Relaxed structures from a DFT study of randomly placed P atoms on Rh sites in Rh (Fm-3m); 12.0 per 100 lattice sites

They can include metastable forms, forms that only their symmetry keeps from distorting, and reference structures, such as a clean host or a free molecule. Many lattices were held, and may come from another functional. Learned potentials proposed many of the starting structures, and made any amorphous part.

A periodic cell (25 P and 183 Rh atoms), relaxed in PBEsol with the lattice free:
208
Lattice="3.7464 -9.5599 9.3579 3.7938 -7.6615 -11.2621 13.0837 5.6945 -0.0302" pbc="T T T"
Rh 14.886 -2.351 -9.737
P 7.825 -5.952 -9.516
Rh 11.375 -5.983 -9.476
Rh 16.906 -3.981 -9.387
Rh 10.058 -3.607 -9.444
Rh 5.689 -7.878 -9.332
Rh 12.754 -3.863 -9.015
Rh 5.849 -5.543 -8.209
P 5.702 -9.828 -7.919
Rh 9.364 -5.659 -7.704
Rh 3.789 -7.644 -7.566
Rh 7.563 -3.686 -7.553
Rh 13.334 -1.883 -7.56
Rh 11.251 -7.713 -7.535
Rh 13.219 -5.865 -7.49
Rh 15.08 -3.901 -7.507
Rh 9.348 -9.584 -7.446
Rh 7.455 -7.655 -7.446
Rh 17.008 -5.793 -7.444
Rh 15.105 0.003 -7.387
P 11.122 -4.019 -7.281
P 5.627 -7.705 -5.984
Rh 6.851 -9.809 -5.832
Rh 7.415 -5.612 -5.792
Rh 11.387 -2.146 -5.827
P 14.908 1.738 -5.768
Rh 11.222 -9.559 -5.655
Rh 9.372 -7.601 -5.689
Rh 4.284 -5.838 -5.695
Rh 11.258 -5.767 -5.712
Rh 15.101 -5.815 -5.661
Rh 9.348 -3.855 -5.674
Rh 13.233 -3.927 -5.69
Rh 17.187 -3.784 -5.677
Rh 9.341 -11.501 -5.62
Rh 16.979 -7.773 -5.588
Rh 13.136 -7.672 -5.634
Rh 5.731 -3.652 -5.632
Rh 15.114 -1.965 -5.621
Rh 7.636 -1.832 -5.577
Rh 13.164 -0.089 -5.629
P 5.651 -11.858 -5.459
Rh 7.236 -7.604 -4.181
Rh 3.523 -3.822 -4.095
Rh 10.943 -0.239 -4.107
Rh 9.193 -9.513 -3.875
Rh 17.078 -5.781 -3.874
Rh 13.191 1.882 -3.858
Rh 7.45 -11.553 -3.787
Rh 11.187 -11.403 -3.775
Rh 13.082 -9.518 -3.776
Rh 15.051 -7.656 -3.78
Rh 11.203 -7.644 -3.783
P 5.63 -5.868 -3.775
Rh 13.208 -5.781 -3.774
Rh 9.227 -5.704 -3.754
Rh 11.274 -3.879 -3.831
Rh 15.082 -3.883 -3.843
Rh 13.131 -1.997 -3.821
Rh 5.731 -1.786 -3.755
Rh 14.993 -0.102 -3.771
Rh 9.423 -13.409 -3.685
Rh 14.824 -11.411 -3.699
Rh 3.956 -7.648 -3.724
Rh 16.9 -9.705 -3.567
Rh 18.782 -7.875 -3.561
Rh 7.887 -0.106 -3.599
Rh 9.167 -2.365 -3.474
Rh 7.004 -3.994 -3.363
Rh 5.847 -9.507 -3.268
P 14.786 -13.561 -2.241
Rh 3.971 -5.515 -2.11
P 9.797 0.102 -2.105
P 18.725 -9.739 -1.981
Rh 9.285 -7.703 -1.959
Rh 7.277 -6.14 -2.025
P 9.61 -4.134 -2.013
Rh 3.849 -2.013 -1.955
Rh 11.217 -1.895 -1.978
P 7.31 -1.716 -1.996
Rh 13.082 -0.035 -1.981
Rh 9.378 -11.408 -1.921
P 7.773 -9.58 -1.876
Rh 11.182 -9.495 -1.921
Rh 13.139 -7.648 -1.907
Rh 16.772 -7.545 -1.863
Rh 11.256 -5.774 -1.937
P 14.823 -5.764 -1.88
Rh 16.734 -4.127 -1.905
Rh 13.168 -3.88 -1.933
Rh 1.9 -3.845 -1.92
Rh 15.066 -1.99 -1.925
Rh 5.682 0.088 -1.879
Rh 11.218 1.95 -1.93
Rh 13.128 3.783 -1.86
Rh 16.392 -11.929 -1.773
Rh 5.662 -11.552 -1.779
Rh 13.001 -11.376 -1.837
Rh 14.97 -9.557 -1.847
Rh 9.436 -15.399 -1.708
Rh 7.658 -13.399 -1.746
P 5.469 -3.772 -1.603
Rh 11.248 -13.521 -1.45
Rh 5.184 -7.699 -1.408
Rh 7.781 -3.633 -0.621
Rh 8.1 -0.112 -0.474
Rh 7.216 -15.443 -0.155
Rh 17.103 -9.681 -0.229
Rh 9.172 2.472 -0.228
Rh 9.304 -5.794 -0.085
Rh 11.14 -3.788 -0.13
Rh 5.767 -1.908 -0.117
Rh 13.072 -1.929 -0.099
Rh 15.021 -0.098 -0.134
Rh 11.03 -0.03 -0.112
Rh 13.079 1.844 -0.054
P 11.261 3.488 -0.058
Rh 7.531 -11.455 0.018
Rh 11.232 -11.343 0.005
P 14.986 -11.081 -0.016
Rh 9.364 -9.525 0.014
Rh 13.072 -9.487 -0.002
Rh 7.444 -7.735 -0.03
Rh 14.972 -7.655 0
Rh 18.763 -7.669 0.015
Rh 11.219 -7.621 -0.006
Rh 13.133 -5.757 -0.043
Rh 5.753 -5.555 -0.043
Rh 3.76 -3.841 0.002
Rh 14.967 -3.805 -0.003
Rh 1.944 -1.996 -0.026
Rh 3.787 -0.04 0.024
Rh 5.708 1.922 0.019
P 9.354 -13.009 0.061
Rh 5.647 -9.68 0.079
Rh 16.854 -5.814 0.075
Rh 0.158 -0.126 0.065
P 3.499 -7.637 0.17
P 9.41 -1.95 0.434
Rh 13.14 -11.425 1.821
Rh 15.082 -9.625 1.799
Rh 5.582 -7.666 1.804
Rh 16.909 -7.723 1.848
Rh 3.782 -5.788 1.794
Rh 7.468 -5.746 1.841
Rh 11.201 -5.73 1.838
Rh 9.285 -3.86 1.785
Rh 16.847 -3.839 1.816
Rh 7.499 -1.934 1.849
Rh 11.273 -1.935 1.83
Rh 13.06 -0.011 1.824
Rh 11.131 1.945 1.771
Rh 7.631 -13.406 1.86
Rh 9.42 -11.398 1.908
Rh 7.518 -9.541 1.903
Rh 9.372 -7.636 1.886
Rh 13.097 -7.64 1.933
Rh 14.964 -5.776 1.864
Rh 1.893 -3.954 1.861
Rh 13.092 -3.87 1.854
Rh 5.656 -3.803 1.855
Rh 3.793 -1.972 1.897
Rh 14.916 -1.924 1.86
Rh 5.643 -0.069 1.859
Rh 9.395 -0.057 1.944
Rh 5.696 -11.551 1.973
Rh 11.262 -9.486 1.958
P 13.241 -9.606 3.379
Rh 5.587 -9.549 3.749
Rh 15.026 -7.659 3.709
Rh 7.456 -7.623 3.728
Rh 5.615 -5.775 3.73
Rh 16.878 -5.792 3.683
Rh 9.326 -5.739 3.734
Rh 3.807 -3.92 3.689
Rh 15.015 -3.876 3.672
Rh 7.455 -3.843 3.735
Rh 11.199 -3.828 3.692
Rh 14.979 -0.093 3.731
Rh 7.532 -11.369 3.753
Rh 9.405 -9.46 3.829
Rh 3.753 -7.639 3.76
Rh 13.092 -5.676 3.828
Rh 13.143 -2.027 3.835
Rh 9.352 -1.944 3.762
Rh 11.296 -0.089 3.761
Rh 11.192 -7.588 3.936
P 11.097 -5.55 5.254
Rh 13.235 -7.653 5.55
P 16.978 -3.876 5.544
Rh 5.614 -11.394 5.641
P 8.925 -7.678 5.594
Rh 7.472 -5.744 5.65
Rh 15.159 -5.69 5.593
Rh 9.338 -3.874 5.637
Rh 7.505 -9.55 5.663
Rh 5.57 -7.678 5.667
Rh 3.706 -5.769 5.675
Rh 11.216 -1.98 5.66
P 13.131 -3.346 5.785
Rh 15.148 -2.273 5.782
Rh 10.893 -7.318 6.78
Rh 12.852 -5.41 6.764
Rh 5.619 -9.56 7.519
Rh 7.464 -7.628 7.567
Rh 3.791 -7.707 7.718
Rh 9.141 -5.615 7.694
Rh 14.846 -4.075 7.982

A periodic cell (25 P and 183 Rh atoms), relaxed in PBEsol with the lattice free:
208
Lattice="3.7785 -7.6239 -11.3014 -11.2607 3.8861 -7.5588 7.4223 11.3943 -3.7843" pbc="T T T"
Rh -1.905 3.886 -20.728
Rh 0.062 5.677 -20.635
Rh -5.569 -1.958 -18.871
Rh -3.811 0.018 -18.898
Rh -1.987 1.946 -18.919
Rh -3.806 3.876 -18.874
Rh -0.003 7.571 -18.855
Rh 0.041 3.819 -18.808
Rh -1.866 5.716 -18.838
Rh 1.988 5.713 -18.725
P -0.422 1.959 -17.282
Rh -7.67 -2.219 -17.165
P 3.914 5.608 -17.139
Rh -5.603 -3.789 -16.957
Rh -3.724 -1.861 -16.979
Rh 3.74 1.888 -16.992
Rh -1.88 3.833 -16.962
Rh -3.781 5.746 -16.962
Rh 0.02 5.701 -16.952
Rh -1.83 7.575 -16.962
Rh 1.841 7.736 -17.016
Rh -0.054 9.553 -16.969
Rh -5.602 0.008 -16.949
Rh -1.903 0.039 -16.939
Rh -3.763 1.945 -16.928
Rh 5.526 3.862 -16.943
Rh -2.017 11.399 -16.928
Rh 1.304 3.256 -16.398
Rh 0.621 0.408 -15.882
Rh 2.199 5.644 -15.593
Rh 1.899 -2.014 -15.442
Rh 3.636 -0.017 -15.177
Rh -1.871 -5.609 -15.111
Rh -3.723 -3.694 -15.115
Rh -5.64 -1.827 -15.127
Rh -7.499 0 -15.09
Rh 5.622 1.896 -15.083
Rh -1.729 1.977 -15.084
Rh 3.746 3.68 -15.058
Rh -5.652 5.742 -15.099
Rh -3.744 7.606 -15.083
Rh -1.884 9.486 -15.093
Rh 1.784 9.641 -15.121
Rh -1.835 -1.773 -15.018
Rh -3.711 0.071 -15.034
Rh -5.615 1.939 -15.048
Rh -3.729 3.828 -15.048
Rh 7.422 3.862 -15.023
Rh -1.836 5.725 -15.043
Rh 5.449 5.748 -14.997
Rh 0.144 7.583 -15.027
Rh 3.59 7.73 -15.016
Rh -0.007 -3.623 -14.827
P 2.144 1.785 -14.83
P -0.353 3.978 -14.837
Rh 1.627 3.8 -13.589
Rh 0.256 1.599 -13.415
P 3.923 -1.786 -13.284
Rh 1.707 -0.631 -13.269
Rh -7.564 2.008 -13.288
Rh -5.665 7.662 -13.259
Rh -2.025 11.496 -13.267
Rh 2.104 -3.421 -13.215
Rh 7.446 -1.917 -13.21
Rh -3.756 -1.802 -13.2
Rh 5.553 -0.026 -13.184
Rh -5.641 0.094 -13.2
Rh 7.499 1.917 -13.178
Rh -5.619 3.862 -13.207
P 8.961 3.996 -13.208
Rh -3.752 5.739 -13.182
Rh 3.258 5.83 -13.178
Rh -1.868 7.661 -13.202
P 1.731 7.746 -13.172
Rh -3.794 9.538 -13.236
Rh -0.049 9.604 -13.236
Rh -0.07 -5.651 -13.126
Rh -2.053 -3.847 -13.139
P -0.256 -1.926 -13.141
Rh -1.783 0.049 -13.118
Rh 3.584 1.792 -13.124
Rh -3.706 1.98 -13.134
Rh 5.512 3.811 -13.102
Rh 0.076 5.809 -13.129
Rh 7.295 5.782 -13.077
Rh 5.384 7.637 -13.066
Rh 3.53 9.502 -13.13
Rh -1.767 3.79 -13.036
P 4.996 5.575 -11.708
Rh 1.782 -5.535 -11.384
Rh -0.044 -3.682 -11.367
Rh -9.396 1.987 -11.367
Rh -7.572 3.842 -11.395
Rh -3.904 11.523 -11.395
Rh -0.14 11.522 -11.357
Rh -2.084 13.388 -11.36
Rh 5.638 -1.955 -11.253
Rh -1.88 -1.866 -11.323
Rh 3.715 -0.148 -11.282
Rh -7.506 0.11 -11.319
Rh -3.74 0.078 -11.296
P 2.206 1.611 -11.269
Rh 5.614 1.859 -11.284
Rh -5.632 2.025 -11.266
Rh 3.471 3.73 -11.323
Rh 7.511 3.714 -11.296
Rh 9.358 5.587 -11.326
Rh -5.703 5.775 -11.347
Rh -1.891 5.833 -11.336
P 7.8 7.451 -11.31
Rh -3.812 7.675 -11.338
Rh 0.094 7.734 -11.34
Rh -5.657 9.585 -11.337
Rh -1.953 9.601 -11.348
Rh 1.73 9.779 -11.29
Rh 3.767 -3.878 -11.203
Rh 0.485 3.098 -11.249
Rh 1.886 -1.962 -11.063
Rh 0.241 0.224 -11.121
Rh -1.921 1.962 -11.145
Rh -3.745 3.871 -11.115
Rh 3.135 7.623 -11.147
Rh 1.555 5.486 -10.99
Rh 5.735 7.258 -10.317
Rh -7.863 5.834 -9.755
P -3.794 1.924 -9.592
P -0.181 6.039 -9.627
Rh -1.852 -0.09 -9.458
Rh 3.668 1.899 -9.46
Rh -7.621 1.986 -9.455
Rh -1.409 4.074 -9.495
Rh 7.519 5.532 -9.453
Rh 3.829 5.631 -9.513
Rh -3.823 5.879 -9.482
Rh -5.724 7.667 -9.47
Rh -1.95 7.723 -9.469
Rh -0.066 9.605 -9.467
Rh 3.688 9.675 -9.459
Rh 1.779 11.563 -9.451
Rh -0.1 13.451 -9.542
Rh 1.837 -3.852 -9.373
Rh 5.601 -0.043 -9.358
Rh -5.634 0.14 -9.448
Rh 5.608 3.722 -9.445
Rh -9.525 3.785 -9.415
Rh -5.991 3.996 -9.378
Rh -3.819 9.601 -9.438
Rh -1.92 11.465 -9.417
Rh -0.066 -1.975 -9.344
Rh 3.811 -2.018 -9.34
P 0.029 1.636 -9.262
Rh 2.071 -0.173 -9.152
Rh 1.222 3.876 -8.874
P 2.706 7.692 -8.815
Rh -3.779 3.769 -8.028
Rh -1.828 2.009 -7.925
Rh 0.121 7.558 -7.821
P 5.469 10.128 -7.695
Rh -3.738 0.184 -7.596
Rh -5.68 2.011 -7.637
Rh 3.706 3.807 -7.635
Rh 5.758 5.653 -7.623
Rh -5.662 5.799 -7.567
Rh -1.987 5.756 -7.558
Rh 2.087 5.889 -7.58
P 7.652 7.25 -7.594
Rh 4.651 7.969 -7.592
Rh 1.864 9.523 -7.566
Rh -1.945 -1.773 -7.51
Rh -0.044 -0.008 -7.529
Rh 1.883 1.827 -7.55
Rh -3.787 7.721 -7.482
Rh -1.894 9.511 -7.493
Rh -0.067 11.418 -7.524
Rh 3.649 11.528 -7.521
Rh 1.702 -2.042 -7.403
P 3.902 0.009 -7.413
P -7.28 3.976 -7.298
P -0.434 3.897 -7.215
Rh 6.974 9.082 -6.184
P -1.447 7.496 -6.094
Rh -0.059 2.054 -5.8
Rh -2.397 3.548 -5.804
Rh 0.066 5.642 -5.811
Rh 1.81 -0.017 -5.657
Rh -1.913 0.244 -5.68
Rh 3.704 1.845 -5.677
Rh -5.449 3.798 -5.716
Rh 1.954 3.813 -5.704
Rh -3.853 5.758 -5.701
Rh 3.868 5.84 -5.748
Rh 1.895 7.658 -5.666
P -3.858 1.741 -5.605
Rh 3.782 9.537 -5.571
Rh 5.591 11.486 -5.637
Rh -0.277 -2.112 -5.352
P 5.383 7.636 -5.256
P 1.765 1.977 -4.056
Rh 0.056 3.787 -3.86
Rh 0.038 0.176 -3.784
Rh 3.727 3.902 -3.835
Rh 1.828 5.74 -3.821
Rh -1.918 2.071 -3.651
Rh 3.703 7.645 -3.728
Rh 5.776 9.836 -3.579
Rh 1.745 3.94 -1.857
Rh -0.01 1.991 -1.842
P 0.054 0.075 -0.246

A periodic cell (25 P and 183 Rh atoms), relaxed in PBEsol with the lattice free:
208
Lattice="0.0211 7.4841 11.3785 -0.0229 -11.2484 7.6013 15.1241 0.0341 0.0054" pbc="T T T"
Rh 3.787 -1.831 1.872
Rh 15.109 -1.771 1.902
P 7.326 -1.679 1.894
P 11.503 -1.669 1.892
Rh 5.701 0.044 1.893
Rh 13.188 -0.017 1.943
Rh 1.874 0.052 1.91
Rh 9.406 0.178 1.911
Rh 9.515 -2.133 3.263
P 0.16 -3.571 3.446
Rh 3.779 -3.758 3.73
Rh 1.891 -1.873 3.742
Rh 7.599 -0.046 3.746
Rh 7.576 -3.78 3.767
Rh 5.671 -1.865 3.782
Rh 11.312 -0.109 3.775
Rh 15.119 0.026 3.846
Rh 3.791 0.086 3.79
Rh 9.432 1.878 3.842
Rh 13.179 1.875 3.818
Rh 1.873 1.986 3.759
Rh 11.436 -3.777 3.91
Rh 5.708 1.876 3.853
Rh 13.412 -1.98 4.039
Rh 13.833 -4.342 5.16
Rh 1.595 -3.894 5.386
Rh 7.534 -5.666 5.643
Rh 3.787 -5.64 5.582
Rh 5.706 -3.8 5.637
Rh 3.766 -1.863 5.571
Rh 7.577 -1.897 5.614
Rh 15.076 1.923 5.637
Rh 5.631 -7.492 5.688
Rh 9.474 -7.467 5.748
Rh 11.369 -5.605 5.691
Rh 9.445 -3.793 5.667
Rh 11.269 -1.956 5.692
Rh 9.478 -0.081 5.692
Rh 5.639 0.032 5.666
Rh 1.926 0.089 5.655
Rh 7.602 1.811 5.723
Rh 11.3 1.886 5.69
Rh 5.726 3.735 5.729
Rh 13.223 3.782 5.726
Rh 12.955 -7.622 5.825
Rh 1.813 -7.399 5.79
P 0.03 -1.439 5.769
Rh 13.103 -0.016 5.774
P 0.305 -5.708 6.028
Rh 3.656 2.089 6.06
Rh 13.409 -2.301 7.082
Rh 3.783 -3.722 7.331
Rh 1.809 -1.922 7.316
Rh 5.626 -9.368 7.536
Rh 7.551 -7.502 7.545
Rh 13.561 -5.785 7.489
Rh 2.074 -5.503 7.51
P 7.404 -3.432 7.458
Rh 9.362 -1.974 7.521
Rh 5.627 -1.887 7.46
Rh 0.008 -11.171 7.562
Rh 3.745 -11.174 7.632
Rh 9.453 -9.297 7.596
Rh 3.757 -0.131 7.589
Rh 7.565 -0.051 7.585
Rh 15.111 0.048 7.586
P 11.442 0.275 7.574
P 1.841 1.51 7.571
Rh 5.764 1.829 7.592
Rh 9.496 1.78 7.612
Rh 13.185 1.905 7.558
Rh 7.594 3.744 7.587
Rh 11.327 3.77 7.601
Rh 13.063 -9.407 7.679
Rh 1.848 -9.179 7.688
P 14.722 -7.825 7.738
Rh 3.867 -7.323 7.67
Rh 0.158 -3.855 7.715
P 3.91 3.941 7.689
Rh 11.157 -7.049 7.802
Rh 5.932 -5.48 7.843
Rh 11.221 -4.052 7.763
Rh 0.259 3.317 7.782
Rh 8.776 -5.181 7.956
Rh 11.631 -1.637 8.86
P 5.635 -7.635 9.208
Rh 13.305 -3.864 9.34
Rh 3.655 1.958 9.251
Rh 0.375 -5.99 9.394
Rh 2.157 -3.435 9.385
Rh 7.372 -2.009 9.381
Rh 1.872 -0.093 9.449
Rh 5.658 3.704 9.429
Rh 11.273 -9.333 9.548
Rh 15.059 -9.28 9.533
Rh 3.833 -9.248 9.521
Rh 7.45 -9.242 9.516
P 1.934 -7.809 9.54
Rh 5.187 -3.537 9.463
Rh 15.028 -1.906 9.532
P 3.754 -1.617 9.534
Rh 9.432 -0.237 9.529
Rh 5.619 -0.023 9.465
Rh 13.433 0.184 9.546
Rh 7.597 1.799 9.465
Rh 11.353 1.802 9.478
Rh 9.457 3.749 9.492
Rh 13.273 3.732 9.483
Rh 0.04 5.6 9.45
Rh 7.577 5.597 9.513
Rh 3.804 5.672 9.487
Rh 11.301 5.658 9.462
Rh 9.332 -7.438 9.55
Rh 13.099 -7.419 9.569
P 11.521 -5.526 9.612
Rh 1.963 3.866 9.578
Rh 9.63 -3.163 9.814
Rh 3.121 -5.813 9.867
P 14.971 2.032 9.86
P 7.841 -5.614 9.992
Rh 5.655 -5.85 10.72
Rh 9.808 -5.393 11.209
Rh 1.859 1.913 11.24
Rh 0.109 -3.964 11.3
Rh 7.45 -3.81 11.325
P 13.492 -1.633 11.31
Rh 11.463 -0.314 11.324
Rh 5.673 1.838 11.326
Rh 9.481 1.793 11.299
Rh 7.552 3.661 11.295
Rh 3.854 3.763 11.341
Rh 11.313 3.758 11.317
Rh 13.268 5.687 11.315
Rh 13.107 -5.518 11.417
Rh 11.753 -3.162 11.368
Rh 5.612 -1.886 11.407
Rh 7.551 -0.088 11.35
Rh 3.713 -0.016 11.415
Rh 15.097 3.818 11.412
Rh 5.71 5.643 11.375
Rh 1.912 5.722 11.364
Rh 11.244 7.379 11.448
Rh 7.608 7.482 11.387
Rh 7.579 -7.488 11.493
Rh 11.289 -7.501 11.472
Rh 14.96 -7.425 11.453
Rh 3.737 -3.862 11.533
Rh 1.864 -1.943 11.462
Rh 0.077 0.028 11.546
Rh 13.189 1.923 11.48
Rh 3.878 -7.587 11.551
P 9.524 -1.785 11.665
P 1.819 -5.465 11.762
Rh 9.354 5.425 11.881
P 1.874 0.076 12.972
Rh 1.821 -7.377 13.128
Rh 9.422 -3.659 13.174
Rh 15.026 -1.958 13.227
Rh 9.486 -0.08 13.248
Rh 7.592 1.853 13.242
Rh 3.885 1.96 13.162
P 9.405 3.361 13.183
Rh 1.935 3.732 13.222
Rh 5.787 3.815 13.245
Rh 9.437 -7.464 13.314
Rh 7.544 -5.601 13.291
Rh 5.659 -3.788 13.292
Rh 3.754 -1.897 13.302
Rh 7.505 -1.874 13.27
Rh 5.603 -0.01 13.286
Rh 13.222 0 13.348
Rh 11.279 1.934 13.276
Rh 13.076 3.967 13.259
Rh 3.837 -5.684 13.388
Rh 11.318 -5.521 13.4
Rh 1.866 -3.77 13.366
Rh 13.285 -3.756 13.409
Rh 15.059 -5.626 13.458
Rh 15.009 2.077 13.451
Rh 11.363 -1.968 13.596
Rh 1.806 -1.287 14.93
Rh 2.11 1.472 14.908
P 12.881 1.72 14.974
Rh 5.691 1.85 15.113
Rh 1.908 -5.743 15.195
Rh 5.711 -5.621 15.208
Rh 9.42 -5.583 15.189
P 11.67 -3.753 15.223
Rh 3.708 -3.73 15.207
Rh 7.551 -3.742 15.19
Rh 5.623 -1.888 15.177
Rh 9.373 -1.93 15.216
Rh 7.557 -0.016 15.168
Rh 11.306 0.005 15.217
Rh 9.455 1.86 15.195
Rh 13.218 -5.641 15.258
Rh 13.363 -1.849 15.259
Rh 0.257 -3.624 15.388
P 3.971 -0.087 15.375
Rh 14.835 0.47 15.555
Rh 11.271 -2.012 17.017
Rh 3.621 -1.881 17.049
P 2.014 -3.783 17.079
Rh 9.401 -3.802 17.127
Rh 5.665 -3.746 17.077
Rh 13.243 -3.727 17.109
Rh 7.565 -1.863 17.086
Rh 15.091 -1.695 17.195
